Relaxed structures from a DFT study of gaseous SeI; name: selenium monoiodide

They can include metastable forms and fragments. An ion may have rearranged or come apart. Learned potentials proposed many of the starting structures.

The neutral form of SeI (1 I and 1 Se atoms, doublet), relaxed in ωB97X-D3(BJ):
2
pbc="F F F"
Se 0.037 1.126 -0.449
I -0.037 -1.126 0.449

The cation of SeI (1 I and 1 Se atoms, charge +1, triplet), relaxed in ωB97X-D3(BJ):
2
pbc="F F F"
Se 0.035 1.066 -0.468
I -0.035 -1.066 0.468

The anion of SeI (1 I and 1 Se atoms, charge -1, singlet), relaxed in ωB97X-D3(BJ):
2
pbc="F F F"
Se 0.074 1.162 -0.486
I -0.074 -1.162 0.486
